Relaxed structures from a DFT study of V on Si's site in SiC (P63mc); 4H polytype, quasi-cubic (k) Si site

They can include metastable forms, forms that only their symmetry keeps from distorting, and reference structures, such as a clean host or a free molecule. Many lattices were held, and may come from another functional.

A supercell with the defect (36 C, 35 Si and 1 V atoms, charge +1), relaxed in r2SCAN:
72
Lattice="9.228 0 0 4.614 7.9917 0 0 0 10.0714" pbc="T T T"
Si 4.614 2.664 0.004
Si 7.692 2.689 0.012
Si 10.763 2.688 0.012
Si 6.174 5.318 0.012
Si 9.228 5.328 0.003
Si 12.281 5.317 0.012
Si 7.71 7.977 0.012
Si 10.746 7.977 0.012
C 0 0 1.896
C 3.08 0 1.889
C 6.149 0.001 1.889
C 1.54 2.666 1.889
C 4.614 2.664 1.887
C 7.688 2.667 1.889
C 3.075 5.324 1.889
C 6.153 5.325 1.889
C 9.228 5.328 1.889
Si 3.079 1.778 2.522
Si 6.149 1.778 2.522
Si 9.228 1.799 2.519
Si 4.614 4.436 2.522
Si 7.693 4.442 2.526
Si 10.763 4.441 2.526
Si 6.172 7.092 2.519
Si 9.228 7.101 2.526
Si 12.284 7.092 2.519
C 3.076 1.776 4.411
C 6.152 1.776 4.411
C 9.228 1.776 4.409
C 4.614 4.439 4.411
C 7.691 4.44 4.414
C 10.765 4.44 4.414
C 6.152 7.104 4.409
C 9.228 7.103 4.414
C 12.304 7.104 4.409
Si 0 0 5.024
Si 3.078 0.002 5.031
Si 6.15 0.002 5.031
Si 1.541 2.665 5.031
Si 4.614 2.664 5.035
Si 7.687 2.665 5.031
Si 3.076 5.325 5.031
Si 6.152 5.325 5.031
Si 9.228 5.328 5.037
C 0 0 6.925
C 4.614 2.664 6.924
C 7.691 2.666 6.921
C 10.765 2.666 6.921
C 6.154 5.327 6.921
C 9.228 5.328 6.923
C 12.301 5.327 6.921
C 7.692 7.99 6.921
C 10.764 7.99 6.921
Si 1.546 0.893 7.526
Si 4.614 0.889 7.55
Si 7.682 0.893 7.526
Si 3.077 3.551 7.55
Si 6.151 3.551 7.55
Si 9.228 3.554 7.55
Si 4.614 6.206 7.526
Si 7.692 6.214 7.55
Si 10.764 6.215 7.55
C 1.582 0.913 9.43
C 4.614 0.889 9.446
C 7.646 0.913 9.43
C 3.077 3.551 9.446
C 6.151 3.551 9.446
C 9.228 3.555 9.445
C 4.614 6.165 9.43
C 7.692 6.214 9.445
C 10.763 6.215 9.445
V 0 0 10.033

A supercell with the defect (128 C, 127 Si and 1 V atoms, charge +1), relaxed in r2SCAN:
256
Lattice="12.304 0 0 6.152 10.6556 0 0 0 20.1428" pbc="T T T"
Si 4.616 2.665 0.003
Si 7.687 2.665 0.003
Si 10.762 2.692 0.01
Si 13.843 2.694 0.012
Si 6.152 5.324 0.003
Si 9.23 5.329 0.004
Si 12.303 5.334 0.003
Si 15.376 5.33 0.004
Si 7.712 7.974 0.01
Si 10.771 7.987 0.003
Si 13.834 7.986 0.003
Si 16.892 7.976 0.011
Si 9.254 10.64 0.012
Si 15.354 10.639 0.011
Si 12.304 10.65 0.005
C 0.001 0.001 1.895
C 3.081 0 1.89
C 6.152 0 1.889
C 9.223 0 1.889
C 1.541 2.668 1.89
C 4.614 2.664 1.888
C 7.689 2.664 1.888
C 10.763 2.668 1.889
C 3.076 5.328 1.889
C 6.152 5.327 1.888
C 9.228 5.328 1.888
C 12.304 5.328 1.889
C 4.612 7.988 1.889
C 7.692 7.987 1.889
C 10.766 7.991 1.889
C 13.841 7.991 1.889
Si 3.081 1.779 2.524
Si 6.153 1.777 2.523
Si 9.224 1.779 2.524
Si 12.305 1.802 2.522
Si 4.615 4.44 2.523
Si 7.69 4.44 2.523
Si 10.766 4.447 2.526
Si 13.843 4.448 2.526
Si 6.153 7.099 2.524
Si 9.234 7.1 2.526
Si 12.305 7.104 2.524
Si 15.375 7.101 2.526
Si 7.712 9.756 2.522
Si 10.773 9.765 2.527
Si 13.837 9.765 2.526
Si 16.898 9.756 2.521
C 3.078 1.778 4.412
C 6.154 1.777 4.413
C 9.23 1.778 4.412
C 12.306 1.778 4.409
C 4.616 4.442 4.413
C 7.692 4.442 4.413
C 10.768 4.442 4.414
C 13.844 4.442 4.414
C 6.154 7.105 4.412
C 9.231 7.105 4.414
C 12.306 7.105 4.414
C 15.381 7.105 4.414
C 7.692 9.769 4.409
C 10.769 9.769 4.414
C 13.844 9.769 4.414
C 16.92 9.769 4.409
Si 0.001 0.001 5.037
Si 3.08 0.002 5.039
Si 6.153 0.002 5.041
Si 9.227 0.002 5.039
Si 1.542 2.666 5.039
Si 4.616 2.665 5.04
Si 7.69 2.665 5.04
Si 10.764 2.666 5.039
Si 3.078 5.328 5.041
Si 6.153 5.327 5.04
Si 9.228 5.328 5.041
Si 12.305 5.33 5.041
Si 4.615 7.99 5.039
Si 7.691 7.989 5.039
Si 10.768 7.992 5.041
Si 13.842 7.992 5.042
C 0 0 6.92
C 3.076 0 6.923
C 6.152 0 6.925
C 9.229 0 6.923
C 1.538 2.664 6.923
C 4.614 2.664 6.924
C 7.69 2.664 6.924
C 10.767 2.664 6.923
C 3.076 5.328 6.925
C 6.152 5.328 6.924
C 9.228 5.328 6.925
C 12.304 5.328 6.925
C 4.614 7.993 6.923
C 7.69 7.992 6.923
C 10.766 7.992 6.925
C 13.842 7.992 6.925
Si 1.537 0.887 7.555
Si 4.613 0.888 7.556
Si 7.689 0.888 7.556
Si 10.765 0.887 7.555
Si 3.076 3.551 7.556
Si 6.151 3.551 7.556
Si 9.227 3.551 7.556
Si 12.303 3.552 7.556
Si 4.613 6.215 7.556
Si 7.689 6.215 7.556
Si 10.765 6.215 7.557
Si 13.841 6.215 7.557
Si 6.151 8.879 7.555
Si 9.228 8.879 7.556
Si 12.303 8.879 7.557
Si 15.379 8.879 7.556
C 1.536 0.886 9.447
C 4.612 0.886 9.448
C 7.688 0.886 9.448
C 10.764 0.886 9.447
C 3.074 3.55 9.448
C 9.226 3.55 9.448
C 12.302 3.55 9.448
C 6.15 3.55 9.448
C 4.612 6.214 9.448
C 7.688 6.214 9.448
C 10.764 6.214 9.449
C 13.84 6.214 9.449
C 6.15 8.878 9.447
C 9.226 8.878 9.448
C 12.302 8.878 9.449
C 15.378 8.878 9.448
Si -0.001 -0.001 10.07
Si 3.075 -0.001 10.07
Si 6.151 -0.001 10.071
Si 9.227 -0.001 10.07
Si 1.537 2.663 10.07
Si 4.613 2.663 10.071
Si 7.689 2.663 10.071
Si 10.765 2.663 10.07
Si 3.075 5.327 10.071
Si 6.151 5.327 10.071
Si 9.227 5.327 10.071
Si 12.303 5.327 10.071
Si 4.613 7.991 10.07
Si 7.689 7.991 10.07
Si 10.765 7.991 10.071
Si 13.841 7.991 10.071
C 0 0 11.959
C 3.076 0 11.959
C 6.152 0 11.959
C 9.228 0 11.959
C 1.538 2.664 11.959
C 4.614 2.664 11.959
C 7.69 2.664 11.959
C 10.766 2.664 11.959
C 3.076 5.327 11.959
C 6.152 5.327 11.959
C 9.228 5.327 11.959
C 12.304 5.327 11.959
C 4.614 7.991 11.959
C 7.69 7.991 11.959
C 10.766 7.991 11.959
C 13.842 7.991 11.959
Si 3.077 1.777 12.586
Si 6.153 1.777 12.587
Si 9.228 1.777 12.586
Si 12.305 1.777 12.585
Si 4.615 4.44 12.587
Si 7.691 4.44 12.587
Si 10.766 4.441 12.587
Si 13.843 4.441 12.586
Si 6.153 7.104 12.586
Si 9.229 7.104 12.587
Si 12.305 7.104 12.587
Si 15.38 7.104 12.586
Si 7.691 9.768 12.585
Si 10.767 9.768 12.586
Si 13.842 9.768 12.586
Si 16.918 9.768 12.585
C 3.078 1.778 14.483
C 6.154 1.778 14.483
C 9.23 1.778 14.483
C 12.306 1.778 14.483
C 4.616 4.442 14.483
C 7.692 4.441 14.483
C 10.768 4.442 14.483
C 13.844 4.442 14.483
C 6.154 7.105 14.483
C 9.23 7.105 14.483
C 12.306 7.105 14.483
C 15.381 7.105 14.483
C 7.692 9.769 14.483
C 10.769 9.769 14.483
C 13.843 9.769 14.483
C 16.92 9.769 14.483
Si 0.001 0.001 15.094
Si 3.079 0.001 15.098
Si 6.153 0.001 15.103
Si 9.227 0.001 15.098
Si 1.54 2.667 15.098
Si 4.616 2.665 15.103
Si 7.69 2.665 15.103
Si 10.766 2.666 15.099
Si 3.077 5.329 15.103
Si 6.153 5.328 15.103
Si 9.228 5.328 15.103
Si 12.305 5.329 15.103
Si 4.614 7.991 15.098
Si 7.692 7.991 15.099
Si 10.768 7.992 15.103
Si 13.842 7.992 15.103
C 0.001 0.001 17
C 6.152 0 16.994
C 4.614 2.664 16.995
C 7.69 2.664 16.995
C 10.766 2.667 16.994
C 13.842 2.668 16.993
C 3.076 5.328 16.994
C 6.152 5.328 16.995
C 9.228 5.328 16.995
C 12.304 5.328 16.994
C 7.692 7.991 16.994
C 10.767 7.991 16.994
C 13.841 7.991 16.993
C 16.915 7.991 16.993
C 9.231 10.654 16.993
C 15.377 10.653 16.993
Si 1.548 0.893 17.597
Si 4.617 0.889 17.621
Si 7.686 0.888 17.621
Si 10.756 0.892 17.598
Si 3.078 3.554 17.621
Si 6.151 3.551 17.623
Si 9.224 3.553 17.622
Si 12.303 3.555 17.621
Si 4.613 6.212 17.621
Si 7.69 6.212 17.622
Si 10.765 6.215 17.623
Si 13.841 6.215 17.623
Si 6.15 8.869 17.598
Si 9.231 8.877 17.621
Si 12.303 8.879 17.623
Si 15.375 8.877 17.62
C 1.586 0.914 19.504
C 4.618 0.888 19.518
C 7.684 0.888 19.518
C 10.718 0.907 19.504
C 3.078 3.555 19.518
C 6.151 3.551 19.518
C 9.224 3.554 19.519
C 12.302 3.554 19.518
C 4.611 6.21 19.518
C 7.69 6.211 19.519
C 10.764 6.214 19.519
C 13.84 6.214 19.519
C 6.146 8.829 19.503
C 9.23 8.875 19.518
C 12.302 8.878 19.519
C 15.372 8.874 19.517
V 0.002 0.002 20.103

A supercell with the defect (36 C, 35 Si and 1 V atoms, charge +1), relaxed in HSE06 with r2SCAN's correction to the forces for the k-mesh:
72
Lattice="9.2062 0 0 4.6031 7.9728 0 0 0 10.0483" pbc="T T T"
Si 4.6 2.656 0.005
Si 7.671 2.681 0.013
Si 10.734 2.681 0.013
Si 6.157 5.303 0.012
Si 9.203 5.313 0.004
Si 12.248 5.303 0.013
Si 7.69 7.955 0.014
Si 10.718 7.955 0.013
C 3.073 0 1.886
C 6.134 0 1.886
C 1.537 2.66 1.886
C 4.603 2.657 1.884
C 7.669 2.66 1.886
C 3.067 5.311 1.886
C 6.139 5.311 1.886
C 9.206 5.314 1.886
C 4.603 7.972 1.886
Si 3.074 1.775 2.517
Si 6.137 1.775 2.517
Si 9.209 1.797 2.513
Si 4.606 4.428 2.517
Si 7.677 4.433 2.522
Si 10.74 4.432 2.522
Si 6.16 7.077 2.513
Si 9.209 7.086 2.522
Si 12.258 7.077 2.513
C 3.075 1.778 4.402
C 6.143 1.778 4.402
C 9.212 1.777 4.398
C 4.609 4.435 4.402
C 7.679 4.436 4.405
C 10.746 4.436 4.405
C 6.144 7.093 4.398
C 9.213 7.092 4.405
C 12.281 7.093 4.399
Si 0.003 0.003 5.011
Si 3.074 0.005 5.02
Si 6.138 0.005 5.021
Si 1.54 2.662 5.02
Si 4.606 2.661 5.024
Si 7.672 2.662 5.02
Si 3.072 5.316 5.02
Si 6.14 5.316 5.02
Si 9.209 5.318 5.027
C 0.001 0 6.907
C 4.604 2.657 6.909
C 7.674 2.66 6.907
C 10.74 2.659 6.907
C 6.14 5.315 6.907
C 9.207 5.315 6.909
C 12.273 5.315 6.907
C 7.674 7.971 6.907
C 10.74 7.971 6.907
Si 1.539 0.887 7.508
Si 4.601 0.885 7.533
Si 7.663 0.888 7.509
Si 3.068 3.54 7.533
Si 6.134 3.54 7.533
Si 9.204 3.544 7.534
Si 4.601 6.19 7.509
Si 7.672 6.197 7.534
Si 10.736 6.197 7.534
C 1.565 0.902 9.412
C 4.597 0.882 9.425
C 7.629 0.902 9.412
C 3.064 3.537 9.425
C 6.13 3.538 9.425
C 9.2 3.541 9.425
C 4.597 6.154 9.412
C 7.668 6.194 9.425
C 10.731 6.194 9.425
V 13.807 7.971 10.011

A supercell with the defect (36 C, 35 Si and 1 V atoms, charge +1), relaxed in PBEsol with r2SCAN's correction to the forces for the k-mesh:
72
Lattice="9.2371 0 0 4.6185 7.9995 0 0 0 10.0796" pbc="T T T"
Si 4.615 2.664 0.005
Si 7.698 2.688 0.014
Si 10.77 2.687 0.013
Si 6.177 5.322 0.013
Si 9.233 5.331 0.005
Si 12.29 5.321 0.013
Si 7.713 7.982 0.013
Si 10.754 7.982 0.012
C 0 0 1.887
C 3.083 0 1.892
C 6.155 0 1.892
C 1.542 2.668 1.892
C 4.619 2.666 1.89
C 7.695 2.669 1.893
C 3.078 5.328 1.892
C 6.159 5.329 1.892
C 9.237 5.332 1.892
Si 3.085 1.781 2.525
Si 6.158 1.781 2.525
Si 9.24 1.801 2.519
Si 4.621 4.442 2.525
Si 7.703 4.448 2.53
Si 10.777 4.447 2.529
Si 6.179 7.102 2.519
Si 9.24 7.109 2.529
Si 12.3 7.102 2.519
C 3.086 1.784 4.416
C 6.164 1.784 4.416
C 9.244 1.784 4.412
C 4.625 4.45 4.416
C 7.705 4.451 4.42
C 10.782 4.451 4.419
C 6.164 7.117 4.412
C 9.244 7.116 4.419
C 12.323 7.117 4.412
Si 0.003 0.004 5.028
Si 3.084 0.006 5.036
Si 6.16 0.006 5.036
Si 1.545 2.671 5.036
Si 4.622 2.67 5.04
Si 7.698 2.671 5.036
Si 3.083 5.334 5.036
Si 6.16 5.334 5.036
Si 9.24 5.337 5.043
C 0.001 0 6.929
C 4.619 2.666 6.931
C 7.7 2.668 6.929
C 10.776 2.668 6.929
C 6.161 5.333 6.929
C 9.238 5.333 6.93
C 12.314 5.333 6.928
C 7.7 7.997 6.928
C 10.776 7.997 6.929
Si 1.545 0.89 7.535
Si 7.689 0.89 7.535
Si 4.616 6.212 7.534
Si 4.617 0.888 7.557
Si 3.078 3.552 7.557
Si 6.155 3.552 7.557
Si 9.235 3.555 7.558
Si 7.698 6.218 7.558
Si 10.772 6.218 7.557
C 1.572 0.906 9.442
C 7.652 0.905 9.442
C 4.611 6.171 9.442
C 4.612 0.884 9.454
C 3.073 3.549 9.454
C 6.15 3.549 9.454
C 9.231 3.553 9.454
C 7.694 6.215 9.454
C 10.767 6.215 9.453
V 13.853 7.997 10.038
